Computed properties of PbZn2PAs (P4mm)

The formula and the starting structure were drawn at random, so another structure may well be more stable.

Method
We optimised the atoms and lattice with plane-wave PBE in VASP, keeping the symmetry. We then ran the hybrid HSE06 (VASP) and LAK (VASP) on the result. For comparison we relaxed it with the machine-learned potential PET-OMat-S.

Computing times, on virtual CPUs of a shared server
Method | k-points | One run
PBE (VASP) | 9×9×5 | 59 s on 1 CPU
LAK (VASP) | 9×9×5 | 9.4 min on 1 CPU
HSE06 (VASP) | 5×5×3 | 3.9 min on 6 CPUs
PET-OMat-S | n/a | under 1 s on 1 CPU
One run is the wall time to compute the 5-atom cell from scratch, at fixed geometry with those k-points, plus any analysis of its bands, orbitals and charges, which differs between methods.

A machine-learned potential finds that this structure, once disturbed, distorts and gains at least 32 meV per atom. Spin-orbit coupling is left out of the properties listed below, though the crystal holds Pb. The formation energy's elemental references include orthorhombic P.

Properties
Property | PBE | HSE06 | PET-OMat-S | LAK
Band gap (eV) | 0.07 | 0.38 | n/a | 0.41
Formation energy (eV/atom) | −0.026 | n/a | −0.039 | n/a
Volume per atom (Å³) | 24.16 | n/a | 24.18 | n/a

Stability
At 0 K, PET-OMat-S finds it unstable against strain.

Structure
data_PbZn2PAs
_symmetry_space_group_name_H-M 'P4mm'
_symmetry_Int_Tables_number 99
_cell_length_a 4.149
_cell_length_b 4.149
_cell_length_c 7.016
_cell_angle_alpha 90
_cell_angle_beta 90
_cell_angle_gamma 90
loop_
_atom_site_label
_atom_site_fract_x
_atom_site_fract_y
_atom_site_fract_z
P1 0 0 0.8085
Zn1 0 0.5 0.5765
As1 0.5 0.5 0.3797
Pb1 0.5 0.5 0.9591